Relaxed structures from a DFT study of an O vacancy near the interface of amorphous Al2O3 on amorphous InGaZnO4

They can include metastable forms and reference structures, such as a clean host or a free molecule. Learned potentials proposed many of the starting structures, and made any amorphous part.

A reaction's end (Al52Ga20H2In20O157Zn20, charge +2), relaxed in r2SCAN:
271
Lattice="11 0 0 0 11 0 0 0 25.6374" pbc="T T T"
Ga 8.395 3.914 0.236
O 7.627 9.542 0.193
O 0.233 9.851 0.205
Zn 6.944 0.307 0.484
In 2.669 3.926 0.534
Zn 3.595 0.544 0.596
O 5.769 7.266 0.688
O 5.834 3.28 1.142
Ga 5.716 5.357 1.061
O 9.216 5.577 1.057
In 3.632 7.572 1.058
O 1.394 7.736 1.104
In 9.381 9.148 1.188
O 3.866 5.457 1.339
In 0.28 6.037 1.486
O 3.38 9.769 1.47
O 3.096 2.154 1.62
Zn 10.999 2.785 1.61
O 9.073 2.933 1.628
O 0.398 0.868 1.717
Zn 1.495 9.69 1.803
O 5.765 0.386 2.043
O 1.078 4.239 2.272
H 9.603 7.784 2.297
Ga 5.927 2.131 2.528
O 8.89 10.61 2.666
Zn 8.441 5.492 2.863
O 6.454 5.575 2.859
O 4.431 7.81 3.127
Ga 10.516 0.237 3.211
In 4.638 9.971 3.15
Ga 2.983 1.986 3.425
Zn 8.92 2.765 3.564
O 0.828 6.518 3.57
O 0.627 9.727 3.589
O 7.206 1.98 3.846
O 4.707 2.657 3.864
O 3.228 0.263 4.027
Zn 5.088 4.644 3.983
Ga 1.365 4.731 4.055
O 9.308 4.507 4.261
In 6.239 7.424 4.282
O 6.292 9.488 4.29
O 10.145 1.488 4.467
O 1.771 2.826 4.484
O 3.224 5.047 4.515
Zn 3.376 6.924 4.461
Ga 0.704 8.067 4.508
In 7.739 10.965 4.477
Zn 1.976 10.377 5.077
O 8.003 6.918 5.154
O 2.476 8.454 5.199
Ga 5.745 2.343 5.534
O 6.186 4.179 5.556
Zn 0.138 2.654 5.736
O 0.839 4.748 5.9
O 4.958 6.818 5.95
O 9.023 10.108 5.877
In 8.311 4.969 6.003
O 6.702 0.901 6.103
O 10.87 8.038 6.094
In 2.778 3.844 6.353
O 4.145 2.173 6.57
In 8.782 8.188 6.765
O 1.044 10.615 6.752
Zn 0.331 6.268 6.955
In 3.837 8.132 7.075
Zn 2.745 0.795 7.215
O 9.733 2.458 7.17
In 9.991 0.321 7.265
O 1.482 2.399 7.258
Zn 5.634 5.291 7.338
O 4.139 10.218 7.316
O 9.45 6.173 7.462
O 1.862 7.372 7.737
Ga 0.851 8.977 7.703
O 7.433 4.38 7.805
O 6.987 8.715 7.775
In 6.372 10.754 7.792
O 3.977 4.419 7.946
O 10.158 8.917 8.509
O 8.34 0.309 8.573
In 8.026 2.508 8.577
Ga 4.369 2.651 8.551
O 6.019 1.84 8.666
In 0.214 3.01 8.853
O 3.327 1.058 9.132
Zn 8.489 5.481 9.084
O 5.882 6.044 9.205
O 4.226 8.228 9.153
O 10.865 0.933 9.326
O 1.929 9.614 9.266
Ga 3.858 10.1 9.297
O 9.421 3.802 9.684
Zn 2.176 7.586 9.719
In 6.327 8.088 9.672
O 5.665 10.355 9.875
Zn 1.579 0.37 10.008
O 1.64 3.914 10.01
Ga 9.95 7.955 10.123
O 8.277 7.083 10.222
Ga 4.662 5.26 10.328
O 4.466 3.391 10.357
O 0.405 6.916 10.432
In 9.291 0.206 10.559
Zn 5.973 1.305 10.58
O 7.877 1.755 10.725
O 3.154 6.344 10.807
Ga 2.816 2.988 11.178
O 9.713 9.353 11.341
O 2.026 1.385 11.546
In 1.176 5.326 11.637
O 3.386 9.355 11.746
In 9.106 3.062 11.759
O 5.407 5.899 11.987
Zn 7.474 6.39 12.016
Ga 4.221 7.483 11.963
O 5.903 8.443 12.004
O 5.129 1.215 12.275
O 10.949 3.659 12.306
Zn 5.013 10.303 12.373
O 10.043 1.014 12.479
O 8.097 4.685 12.481
O 2.785 4.159 12.571
Ga 0.849 1.271 12.928
Ga 9.794 8.937 13.157
O 8.295 7.78 13.282
Ga 2.281 9.131 13.259
Zn 4.321 4.854 13.422
O 0.542 8.295 13.409
O 3.234 7.39 13.482
Ga 5.933 2.027 13.678
O 0.546 5.637 13.651
O 7.803 2.217 13.752
Ga 6.683 8.472 13.822
O 1.506 10.778 13.797
O 5.857 3.831 14.004
Al 0.031 4.018 14.108
Al 7.702 4.112 14.101
O 6.259 10.234 14.063
O 0.755 2.385 14.347
O 9.507 10.005 14.619
Al 0.629 7.019 14.654
In 9.305 1.117 14.8
O 9.386 3.852 14.868
O 7.416 5.627 15.067
O 3.104 9.291 15.051
O 5.696 7.647 15.236
O 4.098 5.727 15.303
Al 3.622 7.557 15.3
O 5.317 1.483 15.374
Al 1.917 10.499 15.538
O 10.199 7.305 15.628
O 1.964 6.816 15.738
Al 6.18 10.969 15.675
O 3.037 3.415 15.761
Al 5.779 5.754 15.846
O 0.659 4.281 15.992
Al 2.439 5.075 16.042
Al 8.635 6.545 16.023
Al 1.368 2.534 16.059
Al 9.819 9.043 16.142
O 7.82 0.363 16.223
O 2.223 1.023 16.272
O 8.149 8.289 16.331
O 0.493 9.72 16.32
Al 4.572 2.804 16.377
O 10.484 1.913 16.517
Al 9.757 3.614 16.679
O 5.7 4.156 16.771
O 5.521 9.79 16.791
Al 6.491 8.256 16.938
O 8.032 2.884 17.242
O 8.907 5.214 17.197
O 3.931 7.712 17.265
O 6.604 6.431 17.393
Al 7.236 4.407 17.621
O 2.737 10.234 17.724
Al 7.87 1.223 17.767
O 2.497 5.239 17.818
Al 4.174 9.354 17.829
O 4.264 1.997 17.904
O 1.52 2.624 18.027
Al 1.006 9.649 18.023
Al 2.623 1.103 18.112
Al 2.695 6.915 18.288
O 10.136 9.148 18.422
O 10.31 3.575 18.481
O 1.349 8.014 18.533
O 6.447 0.601 18.616
Al 10.859 1.839 18.61
Al 1.143 4.344 18.632
O 6.727 8.552 18.711
O 0.831 0.247 18.803
O 9.289 0.885 18.754
O 0.117 5.805 18.866
Al 9.449 5.109 19.185
Al 7.194 6.844 19.154
Al 10.684 7.497 19.228
O 7.456 4.812 19.336
O 8.936 6.899 19.333
Al 5.093 1.592 19.446
O 4.539 9.406 19.617
Al 9.471 10.347 19.59
Al 6.36 10.046 19.744
O 3.301 0.967 19.876
O 3.438 6.793 19.901
O 1.863 4.292 20.336
O 0.443 1.965 20.431
O 5.98 2.874 20.429
O 5.942 6.458 20.367
O 7.979 10.232 20.45
Al 0.97 0.244 20.675
Al 4.824 7.83 20.706
Al 6.148 4.689 20.777
O 2.068 9.798 20.843
O 5.553 0.431 20.856
O 9.795 4.733 20.905
Al 3.741 10.547 20.897
Al 2.943 5.532 21.025
O 0.098 7.534 20.966
O 10.447 10.389 21.02
Al 1.293 3.043 21.47
O 6.165 8.859 21.458
O 4.367 4.642 21.624
Al 1.66 8.204 21.741
Al 6.598 1.741 21.787
Al 0.061 5.822 21.755
O 3.603 8.226 22.003
O 1.807 6.319 22.131
Al 7.567 9.705 22.07
O 8.283 2.409 22.238
O 7.197 4.907 22.294
Al 8.891 4.254 22.355
O 0.984 0.498 22.507
O 2.688 2.502 22.519
O 0.446 4.021 22.654
O 3.843 10.954 22.708
Al 10.599 10.284 22.813
Al 4.141 3.438 22.903
O 9.041 9.175 22.904
O 6.98 0.171 22.97
O 9.762 5.999 23.013
O 5.638 2.512 23.096
Al 2.457 0.876 23.281
O 0.706 8.848 23.273
Al 9.239 7.554 23.554
Al 4.154 7.91 23.619
Al 5.334 10.831 23.646
Al 6.604 5.818 23.693
O 5.023 6.434 23.695
Al 8.72 1.772 23.845
O 7.58 7.257 24.111
O 9.988 0.549 24.162
O 9.353 3.613 24.208
O 5.356 9.152 24.239
Al 0.163 3.936 24.357
O 4.102 3.543 24.682
O 2.832 8.047 24.747
O 2.135 0.492 24.937
Al 5.719 2.647 24.985
Al 1.074 8.396 24.988
O 5.177 0.855 25.093
O 10.121 7.62 25.146
O 7.52 2.014 25.15
O 6.831 4.768 25.16
Al 6.589 8.286 25.177
O 0.567 2.531 25.338
O 1.039 5.115 25.328
Al 0.426 0.697 25.457
H 9.72 6.813 25.579

A reaction's end (Al52Ga20H2In20O157Zn20, charge +2), relaxed in r2SCAN:
271
Lattice="11 0 0 0 11 0 0 0 25.6374" pbc="T T T"
O 7.528 9.633 0.112
O 0.53 10.004 0.171
Ga 8.373 3.947 0.336
Zn 6.853 0.378 0.471
In 2.636 3.985 0.51
In 9.493 9.666 0.544
Zn 3.674 0.579 0.646
O 5.781 7.278 0.739
Ga 5.73 5.365 1.101
In 3.638 7.559 1.076
O 5.848 3.307 1.155
O 1.438 7.758 1.168
O 3.88 5.46 1.347
O 9.075 5.508 1.323
In 0.088 6.166 1.287
O 3.432 9.775 1.458
O 3.123 2.219 1.627
O 9.095 2.79 1.57
Zn 0.005 2.88 1.631
O 0.456 0.973 1.737
Zn 1.574 9.647 1.864
O 5.655 0.419 2.009
H 8.392 7.6 2.056
O 1.044 4.381 2.17
Ga 5.828 2.152 2.53
H 8.48 8.183 2.529
O 9.002 10.44 2.47
O 6.405 5.549 2.928
Ga 10.526 0.205 3.13
Zn 8.442 5.531 3.169
O 4.406 7.827 3.157
In 4.637 9.977 3.168
Ga 2.894 1.994 3.408
Zn 8.867 2.709 3.472
O 0.471 6.536 3.514
O 0.623 9.72 3.585
O 7.165 1.923 3.773
O 4.636 2.65 3.893
O 3.18 0.265 4.013
Zn 5.029 4.632 4.011
Ga 1.244 4.818 3.968
O 6.365 9.459 4.186
In 6.228 7.398 4.255
O 1.621 2.856 4.388
O 9.339 4.306 4.399
In 7.777 10.966 4.407
O 9.997 1.342 4.45
O 3.131 5.054 4.456
Zn 3.372 6.913 4.471
Ga 0.625 8.046 4.491
O 8.027 6.77 5.038
Zn 1.958 10.335 5.069
O 2.4 8.397 5.186
Ga 5.655 2.295 5.543
Zn 10.981 2.731 5.623
O 6.142 4.118 5.585
O 0.798 4.801 5.846
O 4.938 6.806 5.938
O 8.954 10.055 5.853
O 6.624 0.837 6.026
In 8.277 4.84 6.076
O 10.821 8.039 6.101
In 2.681 3.832 6.282
O 4.043 2.143 6.544
In 8.744 8.134 6.743
O 0.989 10.6 6.731
Zn 0.289 6.271 6.954
O 9.628 2.49 7.107
In 3.779 8.092 7.078
In 9.94 0.349 7.165
Zn 2.644 0.797 7.188
O 1.364 2.403 7.17
Zn 5.567 5.268 7.34
O 4.075 10.186 7.272
O 9.398 6.136 7.459
O 1.808 7.37 7.748
O 6.943 8.667 7.735
Ga 0.79 8.977 7.708
In 6.341 10.719 7.735
O 3.891 4.397 7.878
O 7.354 4.37 7.874
O 8.308 0.3 8.511
Ga 4.308 2.647 8.509
O 10.098 8.882 8.506
O 5.957 1.818 8.615
In 7.972 2.485 8.584
In 0.173 3.011 8.807
O 3.262 1.054 9.09
Zn 8.46 5.46 9.11
O 4.17 8.23 9.15
O 5.793 6.05 9.19
Ga 3.81 10.104 9.244
O 10.829 0.933 9.256
O 1.877 9.615 9.262
O 9.395 3.776 9.676
Zn 2.131 7.591 9.73
In 6.276 8.079 9.653
O 5.628 10.342 9.813
Zn 1.525 0.376 9.993
O 1.598 3.888 9.995
Ga 9.906 7.93 10.116
O 8.225 7.068 10.218
O 4.425 3.388 10.315
Ga 4.619 5.256 10.346
O 0.361 6.891 10.428
In 9.274 0.185 10.498
Zn 5.933 1.272 10.537
O 7.843 1.725 10.696
O 3.113 6.346 10.819
Ga 2.788 2.974 11.158
O 9.689 9.344 11.315
O 2.013 1.366 11.536
In 1.146 5.304 11.627
In 9.087 3.023 11.756
O 3.36 9.355 11.754
O 5.382 5.9 11.988
Zn 7.452 6.381 12.023
Ga 4.194 7.488 11.966
O 5.875 8.452 11.996
O 5.123 1.213 12.254
O 10.93 3.639 12.311
O 10.04 1 12.409
Zn 4.976 10.306 12.387
O 8.103 4.677 12.47
O 2.778 4.145 12.551
Ga 0.829 1.26 12.915
Ga 9.781 8.945 13.13
O 8.279 7.794 13.266
Ga 2.263 9.134 13.268
Zn 4.305 4.843 13.431
O 0.527 8.292 13.396
O 3.223 7.393 13.492
O 0.534 5.624 13.644
Ga 5.938 2.022 13.656
O 7.811 2.212 13.725
Ga 6.668 8.485 13.81
O 1.491 10.78 13.807
O 5.86 3.826 13.986
Al 0.016 4.006 14.109
Al 7.702 4.115 14.094
O 6.249 10.247 14.061
O 0.708 2.353 14.357
Al 0.624 7.011 14.638
O 9.513 10.03 14.585
In 9.316 1.146 14.814
O 9.376 3.826 14.878
O 7.423 5.638 15.053
O 3.092 9.296 15.056
O 5.702 7.661 15.236
O 4.106 5.734 15.303
Al 3.619 7.565 15.306
O 5.329 1.496 15.364
O 10.192 7.311 15.604
Al 1.912 10.506 15.55
O 1.958 6.815 15.727
Al 6.188 10.983 15.676
O 3.042 3.42 15.752
Al 5.791 5.775 15.846
O 0.66 4.278 15.983
Al 2.441 5.08 16.039
Al 8.628 6.558 16.034
Al 1.367 2.534 16.065
Al 9.824 9.055 16.085
O 7.832 0.376 16.225
O 2.232 1.03 16.277
O 8.163 8.317 16.33
O 0.478 9.738 16.338
Al 4.586 2.818 16.372
O 10.492 1.919 16.551
Al 9.762 3.619 16.698
O 5.718 4.173 16.765
O 5.527 9.806 16.794
Al 6.505 8.281 16.944
O 8.918 5.218 17.191
O 8.043 2.884 17.262
O 3.941 7.725 17.261
O 6.634 6.454 17.383
Al 7.25 4.411 17.628
O 2.744 10.243 17.731
Al 7.893 1.22 17.783
O 2.505 5.25 17.812
Al 4.185 9.366 17.842
O 4.296 2.008 17.901
O 1.534 2.637 18.032
Al 1.004 9.663 18.046
Al 2.645 1.117 18.121
Al 2.713 6.924 18.291
O 10.321 3.589 18.505
O 1.373 8.023 18.534
O 10.175 9.166 18.494
O 6.476 0.595 18.632
Al 10.873 1.847 18.624
Al 1.157 4.358 18.639
O 6.743 8.568 18.719
O 0.85 0.264 18.83
O 9.303 0.89 18.784
O 0.133 5.818 18.876
Al 9.463 5.131 19.203
Al 7.216 6.862 19.157
Al 10.706 7.514 19.243
O 7.479 4.829 19.337
O 8.956 6.918 19.32
Al 5.13 1.605 19.453
O 4.56 9.414 19.631
Al 9.493 10.358 19.635
Al 6.389 10.05 19.782
O 3.338 0.988 19.872
O 3.467 6.803 19.895
O 1.892 4.301 20.327
O 0.456 1.981 20.449
O 6.033 2.881 20.441
O 5.973 6.47 20.372
O 8.009 10.212 20.498
Al 0.976 0.268 20.709
Al 4.851 7.836 20.72
Al 6.186 4.703 20.794
O 5.581 0.443 20.865
O 9.786 4.812 20.942
O 2.085 9.835 20.863
Al 3.765 10.57 20.892
Al 2.965 5.545 21.017
O 0.123 7.563 20.977
O 10.459 10.415 21.075
Al 1.307 3.074 21.467
O 6.191 8.861 21.484
O 4.4 4.672 21.616
Al 1.693 8.222 21.747
Al 6.637 1.742 21.815
Al 0.064 5.879 21.788
O 3.617 8.223 22.005
O 1.827 6.319 22.127
Al 7.612 9.676 22.126
O 8.338 2.405 22.296
O 7.246 4.924 22.315
Al 8.93 4.246 22.39
O 2.717 2.541 22.482
O 0.98 0.536 22.574
O 0.41 4.012 22.64
O 3.86 10.969 22.692
Al 10.652 10.261 22.849
Al 4.166 3.476 22.896
O 6.993 0.162 22.979
O 9.09 9.165 23.022
O 5.667 2.558 23.089
O 9.855 6.026 23.129
Al 2.506 0.932 23.259
O 0.789 8.873 23.27
Al 4.16 7.904 23.623
Al 5.343 10.83 23.645
Al 6.659 5.832 23.719
O 5.088 6.467 23.699
Al 9.331 7.541 23.791
Al 8.759 1.819 23.933
O 7.628 7.257 24.202
O 5.333 9.156 24.245
O 9.358 3.643 24.278
Al 0.153 4.036 24.345
O 9.988 0.531 24.352
O 4.107 3.596 24.671
O 2.85 8.002 24.761
O 2.281 0.689 24.938
Al 5.729 2.711 24.972
Al 1.112 8.403 25.004
O 5.181 0.905 25.053
O 7.503 2.042 25.165
O 6.827 4.763 25.174
Al 6.559 8.282 25.189
O 0.643 2.659 25.345
O 1.032 5.241 25.255
O 10.269 7.825 25.297
Al 0.611 0.845 25.495

A reaction's end (Al52Ga20H2In20O157Zn20, charge +2), relaxed in r2SCAN:
271
Lattice="11 0 0 0 11 0 0 0 25.6374" pbc="T T T"
O 7.469 9.604 0.112
O 0.529 9.992 0.187
Ga 8.281 3.933 0.391
In 9.443 9.868 0.355
In 2.588 3.966 0.464
Zn 6.766 0.314 0.651
Zn 3.52 0.493 0.706
O 5.724 7.252 0.733
In 10.884 6.156 0.976
Ga 5.667 5.353 1.109
O 5.728 3.283 1.152
In 3.601 7.548 1.158
O 3.812 5.429 1.299
O 8.924 5.58 1.284
O 1.312 7.683 1.26
O 9.11 2.874 1.64
O 3.265 9.775 1.647
O 0.45 1.074 1.749
O 3.128 2.202 1.654
Zn 0.016 2.999 1.697
Zn 1.383 9.587 1.959
O 0.944 4.624 2.119
O 5.702 0.298 2.324
O 8.846 10.666 2.296
Ga 5.643 2.146 2.533
O 6.368 5.547 2.919
H 1.182 7.12 2.894
Ga 10.358 0.408 3.037
H 9.503 7.8 3.109
Zn 8.377 5.694 3.164
O 4.286 7.676 3.168
Ga 2.789 2.021 3.441
Zn 8.762 2.874 3.542
In 4.242 9.861 3.534
O 0.33 9.864 3.587
O 7.08 2.065 3.716
O 1.099 6.796 3.816
O 4.539 2.678 3.938
Ga 1.367 4.888 3.934
In 7.353 10.938 3.99
Zn 5.019 4.667 4.056
O 2.888 0.363 4.166
O 1.462 2.992 4.208
In 6.061 7.331 4.349
Ga 10.032 8.65 4.311
O 9.361 4.484 4.359
O 6.061 9.392 4.403
O 9.984 1.481 4.469
Zn 2.982 7.071 4.482
O 3.208 5.121 4.584
O 7.938 6.832 5.101
Zn 1.62 10.203 5.083
O 2.974 8.854 5.186
O 8.86 9.922 5.209
Ga 5.691 2.36 5.516
Zn 0.057 3.016 5.637
O 6.212 4.154 5.571
O 0.867 4.93 5.839
O 6.646 0.842 5.888
O 10.623 8.202 5.988
In 8.302 4.878 6.091
O 4.982 6.802 6.115
In 9.711 0.541 6.412
In 2.774 4.043 6.426
O 4.12 2.294 6.601
Zn 0.305 6.515 6.726
O 0.752 10.755 6.731
In 8.664 8.115 6.874
O 9.628 2.655 6.968
In 3.861 8.293 7.014
Zn 2.685 0.932 7.147
O 1.433 2.535 7.134
O 4.125 10.403 7.336
Zn 5.637 5.399 7.407
O 9.449 6.191 7.463
O 1.737 7.654 7.622
In 6.298 10.819 7.656
O 6.966 8.785 7.801
Ga 0.735 9.244 7.847
O 7.378 4.421 7.9
O 3.996 4.493 8.031
O 8.431 0.339 8.062
In 8.077 2.51 8.521
O 6.069 1.835 8.617
Ga 4.416 2.7 8.56
O 10.053 8.988 8.667
In 0.247 3.033 8.829
O 3.293 1.172 9.133
Zn 8.531 5.461 9.133
O 4.159 8.338 9.098
O 5.886 6.147 9.268
O 1.891 9.753 9.303
Ga 3.836 10.226 9.261
O 10.918 1.089 9.501
Zn 2.223 7.62 9.612
O 9.43 3.75 9.653
In 6.272 8.162 9.723
O 5.687 10.38 9.799
O 1.722 3.892 9.978
In 9.35 10.87 9.956
Zn 1.592 0.472 10.14
Ga 9.98 7.878 10.236
O 8.303 7.057 10.25
O 4.569 3.405 10.366
Ga 4.694 5.276 10.352
O 0.487 6.91 10.411
O 8.063 1.45 10.544
Zn 6.108 1.227 10.556
O 3.196 6.398 10.764
Ga 2.902 2.978 11.157
O 9.761 9.374 11.349
In 1.261 5.325 11.603
O 2.154 1.401 11.679
In 9.165 2.796 11.73
O 3.39 9.363 11.78
O 5.442 5.919 12.018
Zn 7.523 6.27 12.008
Ga 4.229 7.496 11.972
O 5.901 8.478 11.965
O 5.22 1.213 12.231
O 10.944 3.692 12.18
O 8.14 4.522 12.388
Zn 4.991 10.319 12.425
O 2.871 4.204 12.502
O 10.134 1.084 12.784
Ga 0.954 1.304 13.055
O 8.324 7.745 13.229
Ga 9.815 8.951 13.171
Ga 2.293 9.115 13.284
Zn 4.358 4.872 13.438
O 0.564 8.264 13.41
O 3.248 7.355 13.49
Ga 5.948 2.031 13.674
O 0.656 5.583 13.686
O 7.812 2.183 13.752
Ga 6.719 8.439 13.78
Al 0.015 3.99 13.931
O 1.565 10.77 13.858
O 5.891 3.832 14
O 6.27 10.195 14.047
Al 7.762 4.06 14.053
O 0.992 2.587 14.345
Al 0.686 6.989 14.664
O 9.525 9.92 14.682
In 9.32 1.04 14.799
O 9.476 3.848 14.84
O 7.481 5.583 15.027
O 3.19 9.268 15.045
O 5.747 7.613 15.211
O 4.148 5.711 15.321
Al 3.683 7.534 15.304
O 5.322 1.449 15.356
O 10.258 7.238 15.644
Al 2.018 10.473 15.574
Al 6.19 10.931 15.651
O 3.092 3.422 15.827
Al 5.843 5.704 15.82
O 2.017 6.804 15.767
Al 8.687 6.489 16.009
Al 1.43 2.542 16.093
Al 2.507 5.077 16.101
O 7.819 0.329 16.208
Al 9.884 8.968 16.199
O 2.295 1.019 16.274
O 0.715 4.275 16.343
O 8.196 8.217 16.331
O 0.588 9.651 16.292
Al 4.618 2.769 16.394
O 10.553 1.877 16.464
Al 9.846 3.587 16.668
O 5.761 4.109 16.752
O 5.576 9.753 16.791
Al 6.542 8.212 16.924
O 8.083 2.825 17.222
O 8.934 5.158 17.191
O 3.992 7.69 17.29
O 6.63 6.39 17.378
Al 7.286 4.341 17.607
O 2.815 10.2 17.7
Al 7.895 1.173 17.751
O 4.344 1.957 17.928
O 2.61 5.233 17.876
Al 4.254 9.321 17.858
Al 1.083 9.601 17.982
Al 2.689 1.073 18.115
O 1.562 2.545 18.07
Al 2.758 6.907 18.315
O 10.138 9.072 18.287
O 10.308 3.497 18.515
Al 1.13 4.321 18.461
Al 10.896 1.774 18.598
O 1.392 7.988 18.554
O 6.509 0.535 18.656
O 9.331 0.792 18.698
O 6.774 8.513 18.714
O 0.889 0.179 18.768
O 0.118 5.769 18.806
Al 7.212 6.787 19.142
Al 9.466 5.066 19.168
Al 10.71 7.446 19.184
O 7.478 4.76 19.324
O 8.956 6.87 19.323
Al 5.166 1.536 19.474
Al 9.458 10.238 19.494
O 4.587 9.344 19.656
Al 6.412 9.977 19.79
O 3.352 0.916 19.881
O 3.43 6.784 19.962
O 1.806 4.228 20.27
O 0.415 1.833 20.441
O 5.962 6.388 20.367
O 6.074 2.793 20.484
O 8.043 10.179 20.505
Al 1.008 0.152 20.616
Al 6.201 4.621 20.794
Al 4.868 7.76 20.764
O 10.543 10.161 20.838
O 5.589 0.359 20.888
O 9.757 4.776 20.911
O 0.159 7.494 20.929
O 2.138 9.75 20.872
Al 3.804 10.519 20.917
Al 2.941 5.406 20.958
Al 1.214 3.011 21.4
O 6.233 8.779 21.478
O 4.37 4.535 21.582
Al 0.04 5.831 21.735
Al 1.799 8.053 21.678
Al 6.637 1.659 21.872
O 1.819 6.174 22.098
O 3.639 8.146 22.057
Al 7.603 9.648 22.131
O 7.242 4.847 22.33
O 8.322 2.341 22.397
Al 8.956 4.179 22.389
O 2.596 2.438 22.45
Al 10.758 9.885 22.546
O 0.852 0.326 22.565
O 0.242 3.849 22.604
O 3.826 10.93 22.727
Al 4.092 3.336 22.863
O 6.954 0.081 23.025
O 9.138 9.129 22.98
O 5.581 2.396 23.124
O 9.844 5.983 23.097
Al 2.386 0.819 23.23
O 0.857 8.665 23.221
Al 6.629 5.774 23.719
O 5.055 6.402 23.694
Al 4.131 7.84 23.692
Al 5.298 10.802 23.722
Al 9.298 7.481 23.77
Al 8.705 1.854 24.083
O 7.595 7.235 24.168
Al 0.119 3.993 24.316
O 5.292 9.107 24.266
O 9.319 3.642 24.363
O 4.031 3.514 24.63
O 9.879 0.683 24.75
O 2.212 0.681 24.925
O 2.832 7.995 24.86
Al 5.628 2.633 25.015
Al 1.091 8.399 25.015
O 1.003 5.273 25.099
O 5.118 0.808 25.199
O 6.769 4.75 25.199
O 10.243 7.847 25.238
Al 6.53 8.239 25.202
O 7.397 2.033 25.256
O 0.713 2.729 25.395
Al 0.568 0.897 25.551
